Relaxed structures: P21/m HfSe3(101) on P31c Si3N4(10-10)

2 cells of HfSe3(101) on 2 of Si3N4(10-10), with [010] along [1-210]; the film is strained by +4.0% and −2.4% in the plane and +0.0% along its normal. The learned potential PET-MAD placed the film on the substrate, for up to three pairs of terminations. DFT then relaxed up to 6 Å on each side of the interface, with the rest of the substrate held and the rest of the film rigid, and the same atoms of each slab alone.

The interface (20 Hf, 96 N, 60 Se and 72 Si atoms), relaxed in r2SCAN+rVV10:
248
Lattice="0 7.7442 0 -11.2272 0 0 0 0 56" pbc="T T F"
Si -5.657 0.753 7.068
Si -0.044 0.753 7.068
N -9.63 1.053 7.21
N -4.016 1.053 7.21
N -9.039 3.832 7.345
N -3.425 3.832 7.345
N -6.952 1.631 7.54
N -1.338 1.631 7.54
N -11.148 6.882 7.559
N -5.534 6.882 7.559
Si -8.588 2.337 7.692
Si -2.974 2.337 7.692
N -8.276 6.314 7.916
N -2.663 6.314 7.916
Si -9.547 7.311 8.17
Si -3.933 7.311 8.17
Si -8.569 4.718 8.66
Si -2.955 4.718 8.66
Si -6.773 6.425 8.679
Si -1.159 6.425 8.679
Si -6.821 1.581 9.358
Si -1.208 1.581 9.358
N -6.881 4.861 9.355
N -1.267 4.861 9.355
N -8.334 2.305 9.509
N -2.721 2.305 9.509
N -11.06 2.429 9.847
N -5.447 2.429 9.847
N -9.642 7.73 9.84
N -4.028 7.73 9.84
N -6.766 7.704 9.853
N -1.152 7.704 9.853
N -9.76 4.974 9.973
N -4.146 4.974 9.973
Si -5.645 4.106 10.285
Si -0.031 4.106 10.285
Si -9.627 1.611 10.371
Si -4.014 1.611 10.371
Si -9.611 6.413 10.923
Si -3.997 6.413 10.923
Si -6.785 7.4 11.526
Si -1.172 7.4 11.526
N -11.004 6.506 11.945
N -8.209 6.502 11.922
N -5.39 6.506 11.945
N -2.595 6.502 11.922
N -5.929 3.872 12.017
N -0.316 3.872 12.017
N -9.697 1.687 12.092
N -4.083 1.687 12.092
N -6.89 1.158 12.398
N -1.277 1.158 12.398
Si -5.615 2.301 12.668
Si -0.001 2.301 12.668
Si -5.615 5.221 13.052
Si -0.001 5.221 13.052
Si -8.422 1.349 13.218
Si -2.808 1.349 13.218
Si -8.422 6.173 13.601
Si -2.808 6.173 13.601
N -9.697 5.03 13.872
N -4.083 5.03 13.872
N -6.89 5.559 14.177
N -1.277 5.559 14.177
N -8.736 0 14.253
N -3.123 0 14.253
N -8.203 2.628 14.375
N -2.589 2.628 14.375
N -11.009 2.664 14.354
N -5.396 2.664 14.354
Si -9.587 3.558 14.789
Si -3.973 3.558 14.789
Si -6.78 2.557 15.367
Si -1.166 2.557 15.367
Si -8.422 0.222 15.938
Si -2.808 0.222 15.938
Si -6.78 5.501 15.91
Si -1.166 5.501 15.91
N -6.89 1.028 16.183
N -1.277 1.028 16.183
N -9.584 3.872 16.488
N -6.777 3.872 16.488
N -3.97 3.872 16.488
N -1.163 3.872 16.488
N -11.009 6.324 16.509
N -8.203 6.324 16.467
N -5.396 6.324 16.509
N -2.589 6.324 16.467
N -9.697 1.028 16.793
N -4.083 1.028 16.793
Si -5.615 0.222 17.038
Si -0.001 0.222 17.038
Si -9.587 5.501 17.066
Si -3.973 5.501 17.066
Si -9.587 2.557 17.61
Si -3.973 2.557 17.61
Si -6.78 3.558 18.188
Si -1.166 3.558 18.188
N -11.009 2.628 18.601
N -5.396 2.628 18.601
N -8.203 2.664 18.622
N -2.589 2.664 18.622
N -5.929 0 18.724
N -0.316 0 18.724
N -9.697 5.559 18.799
N -4.083 5.559 18.799
N -6.89 5.03 19.104
N -1.277 5.03 19.104
Si -5.615 6.173 19.375
Si -0.001 6.173 19.375
Si -5.615 1.349 19.759
Si -0.001 1.349 19.759
Si -8.422 5.221 19.924
Si -2.808 5.221 19.924
Si -8.422 2.301 20.308
Si -2.808 2.301 20.308
N -9.697 1.158 20.579
N -4.083 1.158 20.579
N -6.872 1.725 20.884
N -1.244 1.729 20.907
N -8.723 3.882 20.989
N -3.106 3.882 20.982
N -8.206 6.506 21.041
N -5.4 6.5 21.049
N -2.576 6.502 21.049
N -11.021 6.512 21.063
Si -9.596 7.411 21.475
Si -3.977 7.399 21.454
Si -6.804 6.411 22.048
Si -1.186 6.429 22.082
Si -6.818 1.626 22.612
Si -1.194 1.642 22.645
Si -8.439 4.109 22.706
Si -2.838 4.108 22.698
N -6.946 4.966 23.01
N -1.334 4.965 23.038
N -2.626 2.45 23.137
N -9.61 7.733 23.147
N -6.852 7.735 23.105
N -3.959 7.705 23.116
N -1.212 0.011 23.171
N -8.256 2.443 23.151
N -5.505 2.328 23.457
Si -3.973 1.574 23.648
N -11.163 2.379 23.605
N -9.662 4.886 23.643
N -4.071 4.868 23.616
Si -9.6 1.594 23.724
Si -5.735 4.708 24.29
Si -0.085 4.673 24.27
Si -3.98 6.441 24.302
Si -9.592 6.47 24.353
Si -6.799 7.318 24.776
Si -1.196 7.3 24.851
N -5.514 6.3 25.019
N -11.134 6.269 25.058
Si -5.726 2.251 25.251
N -4.098 1.6 25.394
Si -0.132 2.168 25.407
N -2.754 6.829 25.425
N -8.351 6.898 25.446
N -9.736 1.558 25.485
N -6.146 3.785 25.649
N -6.82 1.048 25.669
N -0.421 3.775 25.741
N -1.29 1.004 25.875
Si -2.979 0.631 26.197
Si -8.42 0.741 26.18
Se -0.529 4.413 27.561
Se -5.234 3.601 27.843
Se -4.673 7.734 27.815
Se -8.295 5.023 28.183
Se -8.262 1.133 28.403
Se -0.459 0.79 28.737
Hf -10.028 3.161 29.206
Hf -9.748 6.762 29.506
Hf -5.855 1.289 29.927
Hf -6.213 4.869 29.94
Se -4.178 6.831 29.919
Se -4.068 3.148 30.019
Se -10.976 4.943 30.795
Se -10.818 1.171 30.912
Se -7.695 2.998 31.017
Se -7.583 7.003 31.031
Se -2.422 3.09 32.426
Se -2.398 6.968 32.422
Se -5.334 1.179 32.665
Se -5.355 5.063 32.655
Se -8.896 1.139 33.704
Se -8.896 5.012 33.704
Hf -6.935 3.118 33.773
Hf -6.935 6.99 33.773
Hf -3.013 1.153 34.296
Se -1.047 3.145 34.349
Hf -3.013 5.025 34.296
Se -1.047 7.017 34.349
Se -4.603 3.105 35.402
Se -4.603 6.977 35.402
Se -7.554 1.213 35.642
Se -7.554 5.085 35.642
Se -10.624 3.061 36.831
Se -10.624 6.933 36.831
Se -2.329 1.168 37.069
Se -2.329 5.04 37.069
Se -5.882 1.139 38.105
Se -5.882 5.012 38.105
Hf -3.92 3.118 38.174
Hf -3.92 6.99 38.174
Hf -11.226 1.153 38.697
Hf -11.226 5.025 38.697
Se -9.259 3.145 38.75
Se -9.259 7.017 38.75
Se -1.588 3.105 39.803
Se -1.588 6.977 39.803
Se -4.539 1.213 40.043
Se -4.539 5.085 40.043
Se -7.61 3.061 41.232
Se -7.61 6.933 41.232
Se -10.542 1.168 41.47
Se -10.542 5.04 41.47
Se -2.867 1.139 42.506
Se -2.867 5.012 42.506
Hf -0.906 3.118 42.575
Hf -0.906 6.99 42.575
Hf -8.211 1.153 43.099
Hf -8.211 5.025 43.099
Se -6.245 3.145 43.151
Se -6.245 7.017 43.151
Se -9.799 3.099 44.216
Se -9.799 6.971 44.216
Se -1.507 1.191 44.421
Se -1.507 5.063 44.421
Se -4.426 3.109 45.707
Se -4.426 6.981 45.707
Se -7.532 1.169 45.831
Se -7.532 5.041 45.831
Se -11.039 1.164 47.014
Hf -9.071 3.105 47.037
Se -11.039 5.036 47.014
Hf -9.071 6.977 47.037
Hf -5.357 1.174 47.427
Hf -5.357 5.046 47.427
Se -3.361 3.11 47.807
Se -3.361 6.982 47.807
Se -6.741 3.105 48.653
Se -6.741 6.977 48.653
Se -9.643 1.172 48.907
Se -9.643 5.044 48.907

The strained slab of P21/m HfSe3(101) alone (20 Hf and 60 Se atoms), relaxed in r2SCAN+rVV10:
80
Lattice="0 7.7442 0 -11.2272 0 0 0 0 34.56" pbc="T T F"
Se -5.532 3.099 6.82
Se -5.532 6.971 6.82
Se -8.392 1.168 7.065
Se -8.392 5.04 7.065
Se -0.538 1.167 7.897
Se -0.539 5.039 7.898
Hf -9.779 3.104 8.302
Hf -9.779 6.976 8.302
Hf -6.077 1.169 8.688
Se -4.103 3.112 8.692
Hf -6.077 5.041 8.688
Se -4.103 6.984 8.692
Se -7.604 3.104 9.897
Se -7.604 6.976 9.897
Se -10.719 1.169 10.015
Se -10.719 5.041 10.015
Se -2.42 3.07 11.287
Se -2.42 6.943 11.287
Se -5.339 1.17 11.501
Se -5.339 5.042 11.501
Se -8.887 1.136 12.551
Hf -6.926 3.115 12.62
Se -8.887 5.008 12.551
Hf -6.926 6.987 12.62
Hf -3.004 1.149 13.144
Hf -3.004 5.022 13.144
Se -1.038 3.141 13.196
Se -1.038 7.013 13.196
Se -4.594 3.102 14.249
Se -4.594 6.974 14.249
Se -7.545 1.209 14.489
Se -7.545 5.081 14.489
Se -10.616 3.058 15.678
Se -10.616 6.93 15.678
Se -2.32 1.165 15.916
Se -2.32 5.037 15.916
Se -5.873 1.136 16.952
Hf -3.911 3.115 17.021
Se -5.873 5.008 16.952
Hf -3.911 6.987 17.021
Hf -11.216 1.149 17.545
Hf -11.216 5.022 17.545
Se -9.25 3.141 17.598
Se -9.25 7.013 17.598
Se -1.579 3.102 18.65
Se -1.579 6.974 18.65
Se -4.53 1.209 18.89
Se -4.53 5.081 18.89
Se -7.601 3.058 20.079
Se -7.601 6.93 20.079
Se -10.533 1.165 20.317
Se -10.533 5.037 20.317
Se -2.858 1.136 21.354
Hf -0.897 3.115 21.423
Se -2.858 5.008 21.354
Hf -0.897 6.987 21.423
Hf -8.202 1.149 21.946
Hf -8.202 5.022 21.946
Se -6.236 3.141 21.999
Se -6.236 7.013 21.999
Se -9.79 3.095 23.064
Se -9.79 6.968 23.064
Se -1.498 1.188 23.268
Se -1.498 5.06 23.268
Se -4.417 3.106 24.554
Se -4.417 6.978 24.554
Se -7.523 1.166 24.678
Se -7.523 5.038 24.678
Se -11.03 1.16 25.861
Hf -9.062 3.102 25.884
Se -11.03 5.032 25.861
Hf -9.062 6.974 25.884
Hf -5.348 1.171 26.274
Hf -5.348 5.043 26.274
Se -3.352 3.106 26.654
Se -3.352 6.979 26.654
Se -6.732 3.102 27.5
Se -6.732 6.974 27.5
Se -9.634 1.168 27.754
Se -9.634 5.04 27.754

The interface (20 Hf, 96 N, 60 Se and 72 Si atoms), relaxed in r2SCAN+rVV10:
248
Lattice="0 7.7442 0 -11.2272 0 0 0 0 57.6" pbc="T T F"
N -10.384 6.242 6.972
N -4.771 6.242 6.972
N -9.709 1.291 7.155
N -4.096 1.291 7.155
N -8.443 3.973 7.553
N -2.829 3.973 7.553
Si -10.549 0.008 7.663
Si -4.936 0.008 7.663
Si -9.388 5.329 7.855
Si -3.775 5.329 7.855
Si -9.474 2.566 8.165
Si -3.86 2.566 8.165
Si -7.068 3.574 8.822
Si -1.454 3.574 8.822
N -11.09 2.799 9.06
N -5.476 2.799 9.06
N -5.782 0 9.206
N -0.168 0 9.206
N -8.212 2.407 9.362
N -2.599 2.407 9.362
N -9.683 5.553 9.529
N -4.07 5.553 9.529
N -6.954 5.07 9.727
N -1.34 5.07 9.727
Si -5.631 6.179 9.983
Si -0.017 6.179 9.983
Si -5.647 1.431 10.251
Si -0.034 1.431 10.251
Si -8.431 5.232 10.646
Si -2.817 5.232 10.646
Si -8.442 2.238 11.012
Si -2.828 2.238 11.012
N -9.784 1.181 11.224
N -4.171 1.181 11.224
N -6.88 1.651 11.512
N -1.266 1.651 11.512
N -8.733 3.848 11.616
N -3.12 3.848 11.616
N -11.046 6.541 11.67
N -5.433 6.541 11.67
N -8.233 6.516 11.765
N -2.62 6.516 11.765
Si -9.64 7.454 12.127
Si -4.027 7.454 12.127
Si -6.78 6.429 12.712
Si -1.166 6.429 12.712
Si -6.78 1.629 13.255
Si -1.166 1.629 13.255
Si -8.422 4.094 13.284
Si -2.808 4.094 13.284
N -6.89 4.9 13.528
N -1.277 4.9 13.528
N -9.584 0 13.834
N -6.777 0 13.834
N -3.97 0 13.834
N -1.163 0 13.834
N -8.203 2.452 13.813
N -2.589 2.452 13.813
N -11.009 2.452 13.855
N -5.396 2.452 13.855
N -9.697 4.9 14.139
N -4.083 4.9 14.139
Si -9.587 1.629 14.412
Si -3.973 1.629 14.412
Si -5.615 4.094 14.383
Si -0.001 4.094 14.383
Si -9.587 6.429 14.955
Si -3.973 6.429 14.955
Si -6.78 7.431 15.533
Si -1.166 7.431 15.533
N -11.009 6.5 15.946
N -5.396 6.5 15.946
N -8.203 6.536 15.967
N -2.589 6.536 15.967
N -9.697 1.687 16.144
N -4.083 1.687 16.144
N -5.929 3.872 16.069
N -0.316 3.872 16.069
N -6.89 1.158 16.45
N -1.277 1.158 16.45
Si -5.615 2.301 16.72
Si -0.001 2.301 16.72
Si -5.615 5.221 17.104
Si -0.001 5.221 17.104
Si -8.422 1.349 17.27
Si -2.808 1.349 17.27
Si -8.422 6.173 17.654
Si -2.808 6.173 17.654
N -9.697 5.03 17.924
N -4.083 5.03 17.924
N -6.89 5.559 18.229
N -1.277 5.559 18.229
N -8.736 0 18.305
N -3.123 0 18.305
N -8.203 2.628 18.427
N -2.589 2.628 18.427
N -11.009 2.664 18.406
N -5.396 2.664 18.406
Si -9.587 3.558 18.841
Si -3.973 3.558 18.841
Si -6.78 2.557 19.419
Si -1.166 2.557 19.419
Si -8.422 0.222 19.991
Si -2.808 0.222 19.991
Si -6.78 5.501 19.962
Si -1.166 5.501 19.962
N -6.89 1.028 20.235
N -1.277 1.028 20.235
N -9.584 3.872 20.54
N -6.777 3.872 20.54
N -3.97 3.872 20.54
N -1.163 3.872 20.54
N -8.203 6.324 20.519
N -2.589 6.324 20.519
N -11.009 6.324 20.561
N -5.396 6.324 20.561
N -9.697 1.028 20.845
N -4.083 1.028 20.845
Si -5.615 0.222 21.09
Si -0.001 0.222 21.09
Si -9.587 5.501 21.118
Si -3.973 5.501 21.118
Si -3.977 2.564 21.64
Si -9.622 2.559 21.671
Si -6.83 3.551 22.218
Si -1.19 3.599 22.268
N -5.428 2.627 22.594
N -11.036 2.646 22.678
N -8.246 2.669 22.698
N -2.614 2.679 22.665
N -0.273 0.01 22.801
N -4.069 5.54 22.825
N -5.946 7.701 22.753
N -9.692 5.537 22.897
N -6.944 5.031 23.07
N -1.298 5.07 23.221
Si -5.63 6.091 23.332
Si -11.212 6.187 23.504
Si -5.636 1.34 23.696
Si -0.021 1.366 23.854
Si -8.38 5.285 24.031
Si -2.846 5.298 24.048
Si -2.868 2.314 24.336
Si -8.421 2.347 24.388
N -4.163 1.164 24.595
N -9.72 1.252 24.736
N -6.869 1.685 24.841
N -1.338 1.717 24.934
N -3.162 3.888 25.019
N -5.392 6.203 24.997
N -8.476 3.91 25.148
N -8.125 6.644 25.113
N -11 6.569 25.188
N -2.707 6.608 25.224
Si -4.233 7.4 25.487
Si -9.572 7.476 25.609
Si -6.656 6.493 26.123
Si -1.21 6.469 26.274
Si -6.383 1.515 26.444
Si -1.597 1.405 26.638
Si -2.415 3.9 26.57
N -5.559 0.09 26.755
Si -8.005 3.993 26.825
N -1.325 4.987 27.018
N -1.127 0.028 27.313
N -2.667 2.444 27.287
N -7.12 5.386 27.316
N -7.171 2.569 27.401
Se -9.391 0.04 27.914
Se -9.768 3.946 28.266
Hf -7.938 5.838 29.225
Hf -8.04 2.135 29.332
Se -6.2 0.079 29.727
Se -1.982 0.729 29.905
Se -1.909 4.716 29.894
Se -6.281 3.893 30.196
Se -8.142 0.133 31.165
Se -8.365 4.073 31.387
Se -3.391 0.942 31.808
Se -3.362 4.786 31.77
Hf -1.487 2.787 31.88
Hf -1.484 6.688 31.895
Se -11.023 0.887 32.758
Se -11.055 4.749 32.778
Se -5.17 0.823 34.177
Se -5.16 4.698 34.182
Se -2.205 2.817 34.491
Se -2.208 6.69 34.497
Hf -0.6 0.889 35.545
Se -9.866 2.782 35.476
Hf -0.6 4.761 35.545
Se -9.866 6.654 35.476
Se -6.488 0.915 36.121
Hf -4.522 2.796 36.068
Se -6.488 4.787 36.121
Hf -4.522 6.668 36.068
Se -2.932 0.876 37.174
Se -2.932 4.748 37.174
Se -11.208 2.855 37.414
Se -11.208 6.728 37.414
Se -8.138 0.832 38.603
Se -8.138 4.704 38.603
Se -5.206 2.811 38.841
Se -5.206 6.683 38.841
Hf -3.615 0.889 39.946
Se -1.653 2.782 39.877
Hf -3.615 4.761 39.946
Se -1.653 6.654 39.877
Se -9.503 0.915 40.522
Hf -7.537 2.796 40.469
Se -9.503 4.787 40.522
Hf -7.537 6.668 40.469
Se -5.947 0.876 41.575
Se -5.947 4.748 41.575
Se -2.996 2.855 41.815
Se -2.996 6.728 41.815
Se -11.152 0.832 43.004
Se -11.152 4.704 43.004
Se -8.22 2.811 43.242
Se -8.22 6.683 43.242
Hf -6.629 0.889 44.347
Se -4.668 2.782 44.278
Hf -6.629 4.761 44.347
Se -4.668 6.654 44.278
Se -1.29 0.915 44.923
Hf -10.551 2.796 44.87
Se -1.29 4.787 44.923
Hf -10.551 6.668 44.87
Se -8.963 0.87 45.988
Se -8.963 4.742 45.988
Se -6.028 2.834 46.193
Se -6.028 6.706 46.193
Se -3.109 0.88 47.478
Se -3.109 4.752 47.478
Se -0.003 2.812 47.603
Se -0.003 6.684 47.603
Hf -9.691 0.876 48.809
Se -7.723 2.807 48.786
Hf -9.691 4.748 48.809
Se -7.723 6.679 48.786
Hf -2.178 2.817 49.199
Hf -2.178 6.689 49.199
Se -4.174 0.881 49.579
Se -4.174 4.753 49.579
Se -0.794 0.876 50.425
Se -0.794 4.748 50.425
Se -9.12 2.815 50.678
Se -9.12 6.686 50.678

The interface (20 Hf, 96 N, 60 Se and 72 Si atoms), relaxed in r2SCAN+rVV10:
248
Lattice="0 7.7442 0 -11.2272 0 0 0 0 60.48" pbc="T T F"
Si -5.657 0.753 7.244
Si -0.044 0.753 7.244
N -9.63 1.053 7.386
N -4.016 1.053 7.386
N -9.039 3.832 7.521
N -3.425 3.832 7.521
N -6.952 1.631 7.716
N -1.338 1.631 7.716
N -11.148 6.882 7.736
N -5.534 6.882 7.736
Si -8.588 2.337 7.868
Si -2.974 2.337 7.868
N -8.276 6.314 8.093
N -2.663 6.314 8.093
Si -9.547 7.311 8.347
Si -3.933 7.311 8.347
Si -8.569 4.718 8.836
Si -2.955 4.718 8.836
Si -6.773 6.425 8.855
Si -1.159 6.425 8.855
Si -6.821 1.581 9.534
Si -1.208 1.581 9.534
N -6.881 4.861 9.532
N -1.267 4.861 9.532
N -8.334 2.305 9.685
N -2.721 2.305 9.685
N -11.06 2.429 10.023
N -5.447 2.429 10.023
N -9.642 7.73 10.016
N -6.766 7.704 10.03
N -4.028 7.73 10.016
N -1.152 7.704 10.03
N -9.76 4.974 10.149
N -4.146 4.974 10.149
Si -9.627 1.611 10.547
Si -4.014 1.611 10.547
Si -5.645 4.106 10.461
Si -0.031 4.106 10.461
Si -9.611 6.413 11.1
Si -3.997 6.413 11.1
Si -6.785 7.4 11.702
Si -1.172 7.4 11.702
N -11.004 6.506 12.121
N -8.209 6.502 12.098
N -5.39 6.506 12.121
N -2.595 6.502 12.098
N -5.929 3.872 12.193
N -0.316 3.872 12.193
N -9.697 1.687 12.269
N -4.083 1.687 12.269
N -6.89 1.158 12.574
N -1.277 1.158 12.574
Si -5.615 2.301 12.844
Si -0.001 2.301 12.844
Si -5.615 5.221 13.228
Si -0.001 5.221 13.228
Si -8.422 1.349 13.394
Si -2.808 1.349 13.394
Si -8.422 6.173 13.778
Si -2.808 6.173 13.778
N -9.697 5.03 14.048
N -4.083 5.03 14.048
N -8.736 0 14.429
N -3.123 0 14.429
N -6.89 5.559 14.353
N -1.277 5.559 14.353
N -11.009 2.664 14.53
N -5.396 2.664 14.53
N -8.203 2.628 14.551
N -2.589 2.628 14.551
Si -9.587 3.558 14.965
Si -3.973 3.558 14.965
Si -6.78 2.557 15.543
Si -1.166 2.557 15.543
Si -8.422 0.222 16.115
Si -2.808 0.222 16.115
Si -6.78 5.501 16.086
Si -1.166 5.501 16.086
N -6.89 1.028 16.359
N -1.277 1.028 16.359
N -8.203 6.324 16.643
N -2.589 6.324 16.643
N -9.584 3.872 16.664
N -6.777 3.872 16.664
N -3.97 3.872 16.664
N -1.163 3.872 16.664
N -11.009 6.324 16.685
N -5.396 6.324 16.685
N -9.697 1.028 16.969
N -4.083 1.028 16.969
Si -5.615 0.222 17.214
Si -0.001 0.222 17.214
Si -9.587 5.501 17.242
Si -3.973 5.501 17.242
Si -9.587 2.557 17.786
Si -3.973 2.557 17.786
Si -6.78 3.558 18.364
Si -1.166 3.558 18.364
N -11.009 2.628 18.777
N -5.396 2.628 18.777
N -8.203 2.664 18.798
N -2.589 2.664 18.798
N -5.929 0 18.9
N -0.316 0 18.9
N -9.697 5.559 18.975
N -4.083 5.559 18.975
N -6.89 5.03 19.28
N -1.277 5.03 19.28
Si -5.615 6.173 19.551
Si -0.001 6.173 19.551
Si -5.615 1.349 19.935
Si -0.001 1.349 19.935
Si -8.422 5.221 20.1
Si -2.808 5.221 20.1
Si -8.422 2.301 20.484
Si -2.808 2.301 20.484
N -9.697 1.158 20.755
N -4.083 1.158 20.755
N -6.867 1.72 21.063
N -1.258 1.713 21.068
N -8.714 3.884 21.165
N -3.091 3.883 21.175
N -11.015 6.505 21.233
N -8.188 6.511 21.209
N -5.396 6.508 21.232
N -2.576 6.504 21.225
Si -9.587 7.4 21.63
Si -3.972 7.403 21.637
Si -6.797 6.421 22.238
Si -1.18 6.414 22.251
Si -6.808 1.626 22.789
Si -1.188 1.628 22.795
Si -8.434 4.113 22.885
Si -2.819 4.116 22.9
N -6.94 4.984 23.202
N -1.324 4.986 23.237
N -6.822 -0.001 23.314
N -8.235 2.442 23.307
N -2.622 2.441 23.332
N -9.562 7.707 23.296
N -3.948 7.716 23.311
N -1.208 7.741 23.33
N -11.119 2.318 23.662
N -5.517 2.315 23.676
Si -9.588 1.579 23.824
Si -3.995 1.593 23.824
N -9.668 4.88 23.81
N -4.059 4.874 23.825
Si -5.748 4.731 24.511
Si -0.096 4.721 24.523
Si -3.957 6.448 24.496
Si -9.544 6.451 24.49
Si -6.748 7.341 24.996
Si -1.105 7.324 25.001
N -5.468 6.33 25.247
N -11.056 6.327 25.269
Si -5.781 2.321 25.487
Si -0.085 2.317 25.474
N -9.706 1.609 25.589
N -4.127 1.656 25.645
N -8.312 6.873 25.598
N -2.71 6.909 25.609
N -6.203 3.839 25.841
N -0.464 3.833 25.889
N -6.826 1.057 25.972
N -1.182 1.074 25.972
Si -2.826 0.785 26.098
Si -8.468 0.716 26.256
Se -8.951 4.333 28.31
Se -9.316 0.513 28.431
Se -7.349 0.434 29.769
Se -7.213 4.319 29.949
Hf -9.168 2.499 30.391
Hf -9.165 6.164 30.384
Se -10.721 0.444 31.295
Se -10.821 4.323 31.303
Se -5.407 0.46 32.584
Se -5.341 4.332 32.59
Se -8.253 2.393 32.903
Se -8.255 6.241 32.899
Se -0.612 2.382 33.928
Se -0.612 6.265 33.929
Hf -9.882 0.438 33.964
Hf -9.896 4.31 33.976
Se -3.931 0.449 34.426
Hf -5.902 2.397 34.486
Se -3.935 4.322 34.488
Hf -5.902 6.26 34.486
Se -7.499 0.461 35.589
Se -7.499 4.333 35.589
Se -10.45 2.353 35.829
Se -10.45 6.225 35.829
Se -2.294 0.505 37.018
Se -2.294 4.377 37.018
Se -5.226 2.397 37.256
Se -5.226 6.269 37.256
Se -8.778 2.426 38.292
Se -8.778 6.298 38.292
Hf -6.817 0.448 38.361
Hf -6.817 4.32 38.361
Se -0.928 0.421 38.937
Hf -2.895 2.413 38.885
Se -0.928 4.293 38.937
Hf -2.895 6.285 38.885
Se -4.484 0.461 39.99
Se -4.484 4.333 39.99
Se -7.436 2.353 40.23
Se -7.436 6.225 40.23
Se -10.506 0.505 41.419
Se -10.506 4.377 41.419
Se -2.211 2.397 41.657
Se -2.211 6.269 41.657
Se -5.763 2.426 42.693
Se -5.763 6.298 42.693
Hf -3.802 0.448 42.762
Hf -3.802 4.32 42.762
Se -9.141 0.421 43.338
Hf -11.107 2.413 43.286
Se -9.141 4.293 43.338
Hf -11.107 6.285 43.286
Se -1.47 0.461 44.391
Se -1.47 4.333 44.391
Se -4.421 2.353 44.631
Se -4.421 6.225 44.631
Se -7.492 0.505 45.82
Se -7.492 4.377 45.82
Se -10.424 2.397 46.058
Se -10.424 6.269 46.058
Hf -0.789 0.463 47.161
Se -2.758 2.404 47.156
Hf -0.789 4.335 47.161
Se -2.758 6.276 47.156
Se -6.085 0.473 47.702
Hf -8.042 2.422 47.681
Se -6.085 4.345 47.702
Hf -8.042 6.294 47.681
Se -9.676 0.477 48.744
Se -9.676 4.349 48.744
Se -1.36 2.399 49.042
Se -1.36 6.271 49.042
Se -7.238 2.415 50.385
Se -7.238 6.287 50.385
Hf -8.846 0.476 51.312
Hf -8.846 4.348 51.312
Se -10.782 2.408 51.702
Se -10.782 6.28 51.702
Se -9.058 2.42 53.314
Se -9.058 6.292 53.314

The strained slab of P21/m HfSe3(101) alone (20 Hf and 60 Se atoms), relaxed in r2SCAN+rVV10:
80
Lattice="0 7.7442 0 -11.2272 0 0 0 0 38.4" pbc="T T F"
Se -8.821 0.44 6.709
Se -8.819 4.312 6.709
Se -7.081 0.439 8.306
Se -7.08 4.311 8.308
Hf -9.009 2.377 8.721
Hf -9.009 6.248 8.721
Se -10.621 0.439 9.646
Se -10.621 4.311 9.646
Se -5.293 0.456 10.975
Se -5.293 4.329 10.975
Se -8.169 2.376 11.281
Se -8.169 6.249 11.281
Hf -9.806 0.435 12.336
Se -0.527 2.385 12.295
Hf -9.806 4.307 12.336
Se -0.528 6.257 12.295
Se -3.86 0.445 12.844
Se -3.86 4.317 12.844
Hf -5.833 2.388 12.865
Hf -5.833 6.26 12.865
Se -7.425 0.456 13.965
Se -7.425 4.328 13.965
Se -10.376 2.349 14.205
Se -10.376 6.221 14.205
Se -2.219 0.5 15.394
Se -2.219 4.372 15.394
Se -5.151 2.393 15.632
Se -5.151 6.265 15.632
Hf -6.742 0.443 16.737
Se -8.703 2.422 16.668
Hf -6.742 4.315 16.737
Se -8.703 6.294 16.668
Se -0.854 0.417 17.313
Hf -2.82 2.408 17.26
Se -0.854 4.289 17.313
Hf -2.82 6.28 17.26
Se -4.41 0.456 18.366
Se -4.41 4.328 18.366
Se -7.361 2.349 18.606
Se -7.361 6.221 18.606
Se -10.432 0.5 19.795
Se -10.432 4.372 19.795
Se -2.136 2.393 20.033
Se -2.136 6.265 20.033
Hf -3.728 0.443 21.138
Se -5.689 2.422 21.069
Hf -3.728 4.315 21.138
Se -5.689 6.294 21.069
Se -9.066 0.417 21.714
Hf -11.033 2.408 21.662
Se -9.066 4.289 21.714
Hf -11.033 6.28 21.662
Se -1.395 0.456 22.767
Se -1.395 4.328 22.767
Se -4.346 2.349 23.007
Se -4.346 6.221 23.007
Se -7.417 0.5 24.196
Se -7.417 4.372 24.196
Se -10.349 2.393 24.434
Se -10.349 6.265 24.434
Hf -0.715 0.459 25.537
Se -2.683 2.399 25.531
Hf -0.715 4.331 25.537
Se -2.683 6.271 25.531
Se -6.01 0.468 26.078
Hf -7.967 2.417 26.056
Se -6.01 4.34 26.078
Hf -7.967 6.289 26.056
Se -9.602 0.473 27.12
Se -9.602 4.345 27.12
Se -1.285 2.394 27.418
Se -1.285 6.266 27.418
Se -7.164 2.41 28.761
Se -7.164 6.282 28.761
Hf -8.772 0.471 29.688
Hf -8.772 4.343 29.688
Se -10.707 2.403 30.078
Se -10.707 6.275 30.078
Se -8.984 2.416 31.69
Se -8.984 6.288 31.69
